Relaxed structures from a DFT study of these cases:
- an O vacancy near the interface of amorphous Al2O3 on amorphous InGaZnO4
- an O vacancy with added 2 H near the interface of amorphous Al2O3 on amorphous InGaZnO4

They can include metastable forms and reference structures, such as a clean host or a free molecule. Learned potentials proposed many of the starting structures, and made any amorphous part.

A periodic cell (Al52Ga20H2In20O157Zn20), relaxed in r2SCAN:
271
Lattice="11 0 0 0 11 0 0 0 25.6374" pbc="T T T"
O 7.584 9.494 0.194
O 0.29 9.931 0.218
Ga 8.294 3.761 0.303
In 2.572 3.963 0.499
O 5.681 7.191 0.596
Zn 7.007 0.268 0.741
Zn 3.568 0.547 0.693
Ga 5.694 5.312 1.048
O 8.977 5.354 1.015
In 9.42 9.107 1.039
In 3.578 7.536 1.087
O 1.401 7.737 1.12
O 5.862 3.244 1.156
In 10.962 6.158 1.161
O 3.843 5.4 1.317
O 3.112 2.215 1.641
O 9.084 2.689 1.601
O 3.33 9.832 1.606
O 0.404 0.986 1.728
Zn 10.988 2.915 1.656
Zn 1.453 9.655 1.845
O 0.953 4.498 2.15
O 5.803 0.309 2.349
O 8.746 10.649 2.404
O 9.648 7.558 2.5
Ga 5.748 2.142 2.558
O 6.404 5.602 2.808
Zn 8.43 5.85 2.863
Ga 10.33 0.326 3.055
O 4.304 7.74 3.09
Ga 2.832 2.048 3.437
Zn 8.839 2.912 3.51
O 0.36 9.752 3.475
In 4.241 9.923 3.512
O 1.049 6.745 3.683
O 7.124 2.135 3.804
O 4.575 2.727 3.89
Zn 4.967 4.762 3.901
Ga 1.332 4.906 3.963
Ga 10.713 7.99 3.964
In 7.36 10.984 4.141
O 2.892 0.409 4.219
O 9.369 4.621 4.168
O 1.59 3.037 4.294
Zn 2.868 7.152 4.277
In 6.035 7.4 4.288
O 10.07 1.493 4.446
O 5.983 9.482 4.535
O 3.2 5.221 4.561
O 7.948 7.005 4.936
Zn 1.549 10.205 5.03
O 2.929 8.869 5.125
O 6.167 4.341 5.442
Ga 5.759 2.525 5.466
O 8.746 10.095 5.452
Zn 0.17 2.967 5.615
O 10.675 8.172 5.767
O 0.87 4.942 5.904
In 8.278 5.106 5.851
O 6.743 1.089 6.043
O 5.045 6.882 6.11
In 9.79 0.548 6.447
In 2.839 4.146 6.426
O 4.226 2.432 6.624
In 8.668 8.288 6.572
Zn 0.286 6.568 6.74
O 0.833 10.789 6.746
In 3.853 8.334 6.933
Zn 2.811 0.977 7.017
O 9.803 2.644 6.97
O 1.572 2.565 7.139
Zn 5.641 5.459 7.314
O 4.186 10.445 7.303
O 9.382 6.358 7.351
O 1.741 7.698 7.641
O 7.389 4.512 7.669
In 6.36 10.863 7.656
O 7.052 8.877 7.8
Ga 0.825 9.322 7.898
O 4.039 4.567 8.146
O 8.45 0.5 8.179
In 8.044 2.62 8.187
Ga 4.434 2.718 8.601
O 6.128 1.918 8.75
In 0.275 3.091 8.703
O 10.134 9.08 8.66
Zn 8.412 5.622 8.935
O 4.177 8.346 9.049
O 3.321 1.206 9.091
Ga 3.856 10.256 9.207
O 5.995 6.137 9.263
O 1.948 9.825 9.356
O 9.362 3.857 9.451
Zn 2.26 7.621 9.61
In 6.305 8.196 9.636
O 10.898 1.284 9.704
O 5.65 10.403 9.888
In 9.391 10.902 9.955
Zn 1.631 0.612 10.065
O 1.642 3.874 10.092
Ga 10.022 7.894 10.147
Ga 4.669 5.266 10.191
O 8.338 7.087 10.242
O 4.519 3.41 10.441
O 0.519 6.907 10.438
Zn 6.23 1.248 10.583
O 3.209 6.35 10.752
O 8.168 1.308 11.031
Ga 2.877 2.984 11.245
O 9.816 9.357 11.33
In 9.255 3.071 11.364
In 1.24 5.303 11.648
O 2.27 1.334 11.736
O 3.372 9.245 11.817
Zn 7.489 6.311 11.904
O 5.458 5.84 11.992
Ga 4.243 7.421 11.966
O 5.897 8.423 12.007
O 5.259 1.152 12.242
Zn 4.992 10.263 12.226
O 10.985 3.362 12.324
O 8.237 4.579 12.387
H 10.48 0.648 12.502
H 8.048 1.222 12.672
O 2.807 4.158 12.666
Ga 0.933 1.088 12.956
Ga 9.81 8.857 13.089
O 8.3 7.728 13.254
Ga 2.308 9.011 13.328
Zn 4.474 4.766 13.363
O 0.547 8.177 13.445
O 3.265 7.257 13.494
O 7.923 1.592 13.598
O 0.343 5.479 13.595
Ga 5.998 1.845 13.713
Ga 6.677 8.423 13.785
O 6.083 3.654 13.938
O 1.613 10.656 13.919
Al 7.8 4.184 14.02
Al 10.981 3.808 14.081
O 6.257 10.164 14.119
O 0.627 2.14 14.44
Al 0.589 6.842 14.617
O 9.572 9.95 14.563
O 9.299 3.538 14.859
In 9.456 1.009 15.012
O 7.479 5.606 15.028
O 3.117 9.116 15.142
O 4.17 5.589 15.298
Al 3.642 7.406 15.299
O 5.737 7.566 15.261
O 5.396 1.419 15.433
O 10.202 7.186 15.643
O 1.965 6.628 15.65
Al 1.984 10.353 15.666
Al 6.225 10.87 15.726
O 3.053 3.291 15.779
O 0.625 4.138 15.941
Al 5.841 5.707 15.855
Al 2.467 4.948 16.031
Al 9.862 8.941 16.027
Al 1.381 2.415 16.112
Al 8.617 6.495 16.117
O 7.873 0.254 16.297
O 2.254 0.924 16.334
Al 4.599 2.716 16.433
O 8.204 8.27 16.357
O 0.464 9.649 16.4
O 10.529 1.811 16.668
Al 9.778 3.506 16.732
O 5.754 4.082 16.762
O 5.524 9.704 16.829
Al 6.537 8.21 16.952
O 8.925 5.079 17.166
O 8.061 2.746 17.302
O 3.951 7.566 17.288
O 6.726 6.371 17.359
Al 7.277 4.271 17.646
O 2.731 10.098 17.715
O 2.496 5.139 17.806
Al 7.889 1.096 17.859
Al 4.177 9.221 17.856
O 4.287 1.913 17.952
O 1.55 2.556 18.062
Al 0.988 9.548 18.118
Al 2.631 1 18.174
Al 2.726 6.795 18.339
O 10.323 3.492 18.532
O 1.379 7.889 18.534
O 10.216 9.068 18.625
O 6.457 0.477 18.662
Al 10.877 1.752 18.668
Al 1.172 4.255 18.69
O 6.766 8.461 18.726
O 0.884 0.189 18.841
O 9.312 0.782 18.835
O 0.138 5.706 18.904
Al 7.223 6.756 19.169
O 7.484 4.711 19.341
Al 9.474 5.012 19.25
O 8.963 6.793 19.306
Al 10.716 7.401 19.286
Al 5.101 1.462 19.5
O 4.552 9.281 19.635
Al 9.477 10.259 19.708
Al 6.371 9.916 19.821
O 3.337 0.83 19.905
O 3.456 6.685 19.949
O 5.944 6.345 20.33
O 5.995 2.759 20.449
O 1.901 4.211 20.364
O 0.459 1.906 20.456
O 7.983 10.134 20.535
Al 0.979 0.186 20.737
Al 6.149 4.583 20.797
Al 4.847 7.716 20.756
O 2.041 9.723 20.832
O 5.561 0.303 20.895
O 9.781 4.686 20.97
O 0.111 7.443 21.013
Al 3.747 10.397 20.978
Al 2.959 5.446 21.091
O 10.445 10.374 21.121
Al 1.309 2.973 21.506
O 6.211 8.726 21.459
O 4.39 4.534 21.631
Al 6.604 1.619 21.83
Al 1.654 8.16 21.786
Al 0.07 5.761 21.85
O 3.616 8.271 21.991
O 8.263 2.323 22.248
O 1.844 6.276 22.173
Al 7.583 9.584 22.168
O 7.189 4.845 22.291
Al 8.861 4.175 22.405
O 1.022 0.465 22.542
O 2.71 2.439 22.504
O 0.473 3.985 22.649
O 3.868 10.911 22.775
Al 4.154 3.35 22.929
Al 10.612 10.243 22.902
O 6.986 0.085 23.01
O 9.067 9.068 23.005
O 5.613 2.371 23.126
O 9.788 5.93 23.106
Al 2.486 0.847 23.325
O 0.775 8.857 23.273
O 5.023 6.444 23.506
Al 4.154 7.918 23.625
Al 6.573 5.766 23.69
Al 9.283 7.454 23.779
Al 5.354 10.837 23.765
Al 8.716 1.725 23.876
O 10.009 0.539 24.185
O 9.322 3.535 24.182
O 7.574 7.171 24.173
O 5.374 9.123 24.229
Al 0.103 3.956 24.341
O 4.069 3.483 24.686
O 2.842 8.057 24.755
O 2.161 0.555 24.982
Al 5.721 2.64 25.026
Al 1.059 8.404 25.014
O 6.689 4.611 25.064
O 5.207 0.817 25.242
O 7.513 1.957 25.177
O 1.008 5.178 25.195
O 10.282 7.676 25.223
Al 6.57 8.238 25.192
O 0.59 2.597 25.345
Al 0.456 0.766 25.513

A periodic cell (Al52Ga20H2In20O157Zn20, charge +3, net moment 1 μB), relaxed in r2SCAN:
271
Lattice="11 0 0 0 11 0 0 0 25.6374" pbc="T T T"
O 7.533 9.483 0.213
O 0.25 9.925 0.222
Ga 8.283 3.768 0.282
In 2.565 3.939 0.519
O 5.646 7.181 0.623
Zn 3.533 0.54 0.707
Zn 6.981 0.268 0.76
Ga 5.668 5.301 1.05
In 9.38 9.105 1.001
O 8.973 5.323 1.106
In 3.547 7.518 1.109
O 5.805 3.246 1.154
In 10.947 6.149 1.171
O 1.375 7.737 1.15
O 3.817 5.377 1.382
O 9.076 2.667 1.562
Zn 10.973 2.92 1.641
O 0.388 0.988 1.732
O 3.089 2.188 1.735
O 3.264 9.884 1.704
Zn 1.396 9.666 1.835
O 0.941 4.476 2.215
O 5.726 0.305 2.392
O 8.671 10.678 2.357
Ga 5.577 2.143 2.534
O 9.621 7.575 2.492
O 6.379 5.607 2.824
Zn 8.396 5.912 2.895
Ga 10.249 0.358 3.007
O 4.265 7.763 3.104
Zn 8.675 2.954 3.391
Ga 2.747 2.078 3.529
O 0.293 9.787 3.462
In 4.186 9.96 3.572
O 1.018 6.76 3.724
O 6.999 2.186 3.76
O 4.496 2.783 3.916
Zn 4.914 4.788 3.885
Ga 10.679 8.015 3.938
Ga 1.365 4.938 3.988
In 7.291 0.009 4.092
In 6.009 7.416 4.245
O 9.377 4.501 4.299
Zn 2.84 7.187 4.293
O 9.973 1.551 4.377
O 2.859 0.497 4.478
O 1.563 3.072 4.495
O 3.176 5.265 4.617
O 5.941 9.49 4.573
O 7.953 6.987 4.834
Zn 1.432 10.142 5.027
O 2.897 8.909 5.132
O 8.74 10.12 5.343
Ga 5.775 2.56 5.422
Zn 10.753 3.293 5.352
O 6.148 4.39 5.449
O 10.658 8.232 5.741
In 8.204 5.141 5.884
O 6.743 1.1 5.974
O 0.818 4.986 5.983
O 5.071 6.933 6.1
In 9.769 0.603 6.329
In 2.751 4.122 6.436
In 8.636 8.33 6.47
Zn 2.858 0.986 6.623
O 4.236 2.462 6.574
Zn 0.267 6.656 6.741
O 0.783 10.851 6.722
In 3.903 8.411 6.903
O 9.842 2.662 6.976
Zn 5.619 5.442 7.258
O 9.321 6.429 7.315
O 4.172 10.543 7.279
O 1.823 2.565 7.511
O 1.736 7.801 7.619
In 6.384 10.916 7.606
O 7.402 4.476 7.7
O 7.063 8.923 7.718
Ga 0.849 9.429 7.919
O 8.514 0.504 8.066
O 4.034 4.599 8.126
In 8.056 2.602 8.306
Ga 4.378 2.713 8.52
In 0.201 3.057 8.644
O 6.084 1.928 8.658
O 10.188 9.156 8.722
Zn 8.408 5.676 8.932
O 4.22 8.431 9.007
O 6.096 6.22 9.181
Ga 3.91 10.352 9.177
O 3.492 1.24 9.396
O 1.997 9.919 9.354
O 9.392 3.904 9.515
Zn 2.33 7.756 9.551
In 6.372 8.27 9.582
O 5.749 10.402 9.81
O 10.943 1.367 9.905
In 9.421 10.953 9.882
Zn 1.703 0.698 10.077
Ga 4.8 5.348 10.128
Ga 10.105 7.993 10.222
O 8.429 7.159 10.257
O 4.58 3.515 10.39
O 1.456 3.946 10.381
Zn 6.092 1.264 10.525
O 0.673 7.114 10.541
O 8.06 1.446 10.597
O 3.343 6.461 10.656
H 0.756 3.672 11.018
Ga 3.037 3.098 11.264
In 8.889 3.098 11.415
O 9.862 9.498 11.376
O 2.276 1.52 11.802
In 1.681 5.844 11.914
O 5.532 5.915 11.936
Zn 7.578 6.405 11.947
Ga 4.358 7.504 11.946
O 3.44 9.301 11.901
O 5.977 8.49 12.023
H 0.186 2.336 12.172
O 5.235 1.201 12.26
O 10.753 3.182 12.349
Zn 5.09 10.296 12.338
O 8.261 4.686 12.481
O 2.899 4.243 12.686
Ga 9.831 8.927 13.112
O 3.173 7.131 13.344
O 8.351 7.78 13.275
Ga 2.303 8.942 13.323
Zn 4.589 4.844 13.359
Ga 1.963 1.203 13.505
O 0.389 5.459 13.543
O 0.544 8.14 13.462
Ga 6.096 1.892 13.69
O 7.974 2.05 13.654
Ga 6.736 8.449 13.839
O 6.034 3.711 13.949
O 1.564 10.568 13.982
Al 0.037 3.85 14.15
Al 7.829 4.053 14.073
O 6.294 10.205 14.121
O 0.891 2.295 14.379
O 9.599 10.022 14.577
Al 0.541 6.804 14.665
O 9.425 3.659 14.918
In 9.252 1.072 15.035
O 7.498 5.545 15.053
O 3.143 9.047 15.066
O 5.731 7.56 15.221
O 4.189 5.593 15.306
Al 3.657 7.359 15.319
O 5.38 1.429 15.386
O 1.975 6.607 15.612
O 10.168 7.165 15.666
Al 6.166 10.883 15.745
O 3.083 3.284 15.796
Al 2.027 10.232 15.789
Al 5.873 5.67 15.856
O 0.684 4.176 15.974
Al 9.845 8.944 16.029
Al 2.493 4.939 16.058
O 2.272 0.902 16.233
Al 1.4 2.432 16.164
Al 8.58 6.471 16.162
O 7.811 0.225 16.326
O 8.18 8.287 16.314
Al 4.626 2.71 16.437
O 0.474 9.566 16.416
O 10.557 1.819 16.559
Al 9.807 3.516 16.749
O 5.769 4.069 16.789
O 5.482 9.686 16.817
Al 6.535 8.219 16.959
O 8.925 5.061 17.221
O 8.084 2.708 17.273
O 6.745 6.392 17.341
O 3.933 7.549 17.288
O 2.721 10.062 17.632
Al 7.293 4.222 17.671
O 2.506 5.128 17.826
Al 7.876 1.074 17.888
O 4.292 1.868 17.933
Al 4.174 9.191 17.89
O 1.561 2.523 18.049
Al 2.644 0.978 18.169
Al 0.955 9.51 18.151
Al 2.731 6.777 18.377
O 10.343 3.457 18.53
O 1.383 7.869 18.566
O 10.203 9.047 18.638
O 6.446 0.459 18.68
Al 10.89 1.726 18.694
Al 1.175 4.246 18.706
O 6.759 8.466 18.728
O 0.91 0.169 18.822
O 9.332 0.75 18.807
O 0.129 5.685 18.907
Al 7.214 6.753 19.179
Al 9.464 4.997 19.259
O 8.952 6.782 19.316
Al 10.704 7.376 19.307
O 7.474 4.685 19.354
Al 5.09 1.442 19.512
O 4.535 9.261 19.649
Al 9.461 10.238 19.722
Al 6.359 9.902 19.849
O 3.336 0.793 19.887
O 3.455 6.669 19.978
O 5.941 6.334 20.335
O 1.897 4.19 20.374
O 0.47 1.882 20.455
O 5.977 2.743 20.459
O 7.971 10.145 20.556
Al 0.98 0.164 20.75
Al 6.136 4.569 20.809
Al 4.841 7.695 20.788
O 2.033 9.704 20.834
O 5.543 0.286 20.913
O 9.774 4.667 20.976
O 0.097 7.425 21.029
Al 3.741 10.377 21.002
Al 2.949 5.428 21.115
O 10.443 10.358 21.12
Al 1.298 2.957 21.52
O 6.206 8.717 21.467
O 4.383 4.525 21.653
Al 6.585 1.609 21.846
Al 1.642 8.142 21.798
Al 0.058 5.745 21.865
O 3.603 8.266 22.01
O 1.833 6.261 22.191
Al 7.571 9.581 22.188
O 8.245 2.316 22.263
O 7.174 4.833 22.304
Al 8.846 4.162 22.412
O 2.698 2.422 22.515
O 1.008 0.451 22.553
O 0.464 3.971 22.661
O 3.853 10.9 22.793
Al 4.136 3.339 22.943
Al 10.6 10.231 22.907
O 6.973 0.08 23.035
O 9.058 9.063 23.02
O 5.591 2.356 23.147
O 9.776 5.909 23.122
Al 2.471 0.834 23.339
O 0.763 8.844 23.285
O 5.008 6.44 23.536
Al 4.129 7.911 23.647
Al 6.561 5.761 23.695
Al 9.269 7.44 23.779
Al 5.337 10.829 23.787
Al 8.685 1.706 23.887
O 9.995 0.537 24.198
O 9.31 3.527 24.206
O 7.561 7.163 24.193
O 5.346 9.115 24.246
Al 0.094 3.952 24.35
O 4.045 3.469 24.705
O 2.824 8.055 24.792
O 2.14 0.541 25
Al 5.699 2.62 25.032
Al 1.036 8.393 25.022
O 6.689 4.623 25.09
O 7.483 1.953 25.191
O 0.995 5.163 25.236
O 10.264 7.655 25.235
Al 6.535 8.219 25.201
O 5.183 0.802 25.276
O 0.6 2.599 25.36
Al 0.43 0.764 25.505

A periodic cell (Al52Ga20H2In20O157Zn20, charge +4), relaxed in r2SCAN:
271
Lattice="11 0 0 0 11 0 0 0 25.6374" pbc="T T T"
O 7.525 9.48 0.227
O 0.245 9.923 0.233
Ga 8.286 3.759 0.284
In 2.569 3.937 0.522
O 5.649 7.183 0.645
Zn 6.959 0.264 0.742
Zn 3.527 0.537 0.7
In 9.375 9.103 1.001
Ga 5.671 5.3 1.052
O 8.978 5.311 1.121
In 3.547 7.511 1.11
O 5.809 3.244 1.163
In 10.947 6.145 1.166
O 1.374 7.733 1.164
O 3.821 5.37 1.404
O 9.079 2.658 1.57
Zn 10.975 2.921 1.638
O 0.399 0.989 1.739
O 3.101 2.183 1.745
O 3.262 9.889 1.715
Zn 1.396 9.666 1.835
O 0.94 4.475 2.229
O 5.729 0.3 2.405
O 8.68 10.667 2.378
Ga 5.571 2.138 2.537
O 9.621 7.572 2.5
O 6.38 5.609 2.838
Zn 8.395 5.917 2.892
Ga 10.256 0.36 3.005
O 4.266 7.764 3.111
Zn 8.671 2.952 3.39
Ga 2.75 2.074 3.534
O 0.3 9.787 3.472
In 4.193 9.959 3.573
O 6.997 2.18 3.77
O 1.017 6.754 3.756
O 4.499 2.779 3.929
Zn 4.91 4.782 3.881
Ga 10.683 8.018 3.938
Ga 1.372 4.931 3.995
In 7.296 0.004 4.089
In 6.011 7.414 4.241
O 9.378 4.483 4.322
Zn 2.84 7.186 4.289
O 9.979 1.543 4.388
O 2.867 0.498 4.496
O 1.574 3.068 4.513
O 3.18 5.263 4.632
O 5.943 9.489 4.587
O 7.951 6.983 4.841
Zn 1.439 10.144 5.027
O 2.9 8.907 5.137
Ga 5.787 2.557 5.426
Zn 10.754 3.285 5.357
O 8.728 10.113 5.36
O 6.149 4.389 5.457
O 10.653 8.23 5.745
In 8.198 5.139 5.887
O 6.776 1.113 5.996
O 0.823 4.97 6.006
O 5.087 6.933 6.105
In 9.77 0.593 6.327
In 2.758 4.104 6.438
In 8.638 8.318 6.47
Zn 2.881 0.979 6.62
O 4.254 2.452 6.586
Zn 0.273 6.651 6.724
O 0.779 10.842 6.725
In 3.912 8.406 6.895
O 9.865 2.641 6.993
Zn 5.62 5.431 7.256
O 9.325 6.419 7.316
O 4.189 10.533 7.272
O 1.849 2.55 7.534
O 1.737 7.798 7.614
In 6.403 10.902 7.602
O 7.416 4.461 7.705
O 7.08 8.908 7.725
Ga 0.855 9.425 7.92
O 8.532 0.489 8.074
O 4.04 4.592 8.125
In 8.067 2.586 8.306
Ga 4.385 2.702 8.533
O 6.098 1.927 8.675
In 0.216 3.023 8.66
O 10.197 9.152 8.729
Zn 8.421 5.657 8.934
O 4.228 8.421 8.998
O 6.095 6.208 9.181
Ga 3.928 10.337 9.169
O 3.517 1.211 9.403
O 2.008 9.906 9.351
O 9.399 3.87 9.524
Zn 2.328 7.749 9.541
In 6.371 8.253 9.579
O 5.785 10.383 9.771
O 10.978 1.334 9.915
In 9.446 10.944 9.881
Zn 1.742 0.674 10.117
Ga 4.786 5.345 10.122
O 8.429 7.15 10.247
Ga 10.101 7.988 10.227
O 4.557 3.514 10.39
O 1.446 3.936 10.364
Zn 6.109 1.23 10.523
O 0.667 7.111 10.537
O 8.081 1.421 10.595
O 3.337 6.464 10.647
H 0.741 3.702 11.015
Ga 3.015 3.119 11.272
In 8.888 3.068 11.439
O 9.844 9.492 11.373
O 2.301 1.527 11.827
In 1.682 5.883 11.942
O 5.522 5.914 11.928
Zn 7.569 6.404 11.946
Ga 4.359 7.507 11.938
O 3.449 9.311 11.895
O 5.984 8.485 12.002
O 5.264 1.187 12.248
H 0.209 2.36 12.182
O 10.762 3.202 12.338
Zn 5.086 10.289 12.382
O 8.255 4.683 12.459
O 2.885 4.268 12.685
Ga 9.828 8.932 13.119
O 3.153 7.137 13.319
O 8.35 7.78 13.26
Ga 2.3 8.948 13.314
Zn 4.583 4.847 13.365
O 0.537 8.142 13.45
Ga 1.967 1.211 13.532
O 0.372 5.477 13.543
O 7.991 2.051 13.621
Ga 6.11 1.897 13.679
Ga 6.742 8.443 13.844
O 6.039 3.714 13.931
O 1.552 10.566 13.963
Al 7.828 4.075 14.064
O 6.288 10.198 14.117
Al 0.03 3.866 14.152
O 0.869 2.302 14.369
O 9.593 10.028 14.578
Al 0.529 6.817 14.673
O 9.415 3.667 14.911
In 9.253 1.08 15.031
O 7.492 5.566 15.036
O 3.145 9.054 15.048
O 5.72 7.567 15.209
O 4.186 5.603 15.293
Al 3.656 7.37 15.328
O 5.381 1.435 15.366
O 1.974 6.617 15.602
O 10.159 7.18 15.674
Al 6.162 10.888 15.741
O 3.08 3.293 15.778
Al 2.026 10.236 15.777
Al 5.87 5.68 15.851
O 0.681 4.187 15.962
Al 9.836 8.958 16.047
Al 2.487 4.947 16.05
O 2.275 0.913 16.192
Al 1.392 2.441 16.156
Al 8.569 6.482 16.166
O 7.807 0.235 16.315
O 8.164 8.301 16.298
Al 4.624 2.716 16.422
O 0.475 9.574 16.403
O 10.552 1.828 16.549
Al 9.795 3.52 16.748
O 5.769 4.075 16.773
O 5.476 9.693 16.812
Al 6.529 8.229 16.962
O 8.916 5.064 17.212
O 8.079 2.712 17.271
O 6.743 6.403 17.331
O 3.926 7.56 17.281
O 2.72 10.079 17.614
Al 7.286 4.223 17.671
O 2.503 5.134 17.817
Al 7.874 1.077 17.884
O 4.294 1.873 17.917
Al 4.169 9.202 17.89
O 1.559 2.525 18.035
Al 0.952 9.519 18.139
Al 2.646 0.987 18.161
Al 2.725 6.782 18.374
O 10.343 3.462 18.524
O 1.382 7.882 18.56
O 10.193 9.053 18.61
O 6.443 0.463 18.674
Al 10.888 1.73 18.695
Al 1.174 4.251 18.703
O 6.753 8.471 18.728
O 0.911 0.174 18.815
O 9.332 0.752 18.8
O 0.129 5.692 18.899
Al 7.211 6.757 19.18
O 7.468 4.697 19.35
Al 9.462 5.005 19.255
O 8.95 6.79 19.305
Al 10.703 7.383 19.299
Al 5.092 1.454 19.505
O 4.529 9.27 19.648
Al 9.457 10.238 19.714
Al 6.356 9.909 19.849
O 3.338 0.807 19.876
O 3.451 6.672 19.972
O 5.938 6.343 20.34
O 1.897 4.191 20.369
O 0.47 1.883 20.451
O 5.974 2.753 20.457
O 7.969 10.148 20.553
Al 0.978 0.165 20.748
Al 6.131 4.578 20.813
Al 4.833 7.703 20.785
O 2.042 9.713 20.839
O 5.541 0.297 20.91
O 9.77 4.676 20.971
O 0.096 7.433 21.022
Al 3.744 10.399 20.994
Al 2.945 5.432 21.112
O 10.444 10.349 21.111
Al 1.296 2.96 21.517
O 6.197 8.729 21.468
O 4.38 4.536 21.66
Al 6.582 1.618 21.845
Al 1.643 8.145 21.797
Al 0.053 5.751 21.86
O 3.598 8.248 22.017
O 1.824 6.26 22.189
Al 7.569 9.586 22.186
O 8.244 2.321 22.265
O 7.174 4.837 22.308
Al 8.848 4.166 22.411
O 2.694 2.426 22.518
O 1 0.455 22.551
O 0.453 3.968 22.658
O 3.851 10.903 22.791
Al 4.132 3.344 22.947
Al 10.597 10.229 22.902
O 6.971 0.083 23.037
O 9.055 9.065 23.021
O 9.776 5.911 23.123
O 5.59 2.362 23.15
Al 2.466 0.834 23.336
O 0.761 8.845 23.288
O 5.008 6.436 23.576
Al 6.564 5.76 23.703
Al 4.125 7.906 23.653
Al 9.268 7.442 23.779
Al 5.333 10.827 23.784
Al 8.683 1.704 23.887
O 9.993 0.535 24.202
O 9.311 3.526 24.214
O 7.563 7.162 24.203
Al 0.096 3.948 24.349
O 5.34 9.115 24.254
O 4.045 3.469 24.713
O 2.821 8.055 24.803
O 2.136 0.535 24.998
Al 5.7 2.624 25.033
Al 1.034 8.393 25.025
O 6.692 4.621 25.101
O 7.483 1.952 25.195
O 0.998 5.156 25.242
O 10.263 7.653 25.24
Al 6.529 8.215 25.204
O 5.182 0.801 25.279
O 0.604 2.597 25.365
Al 0.427 0.762 25.504
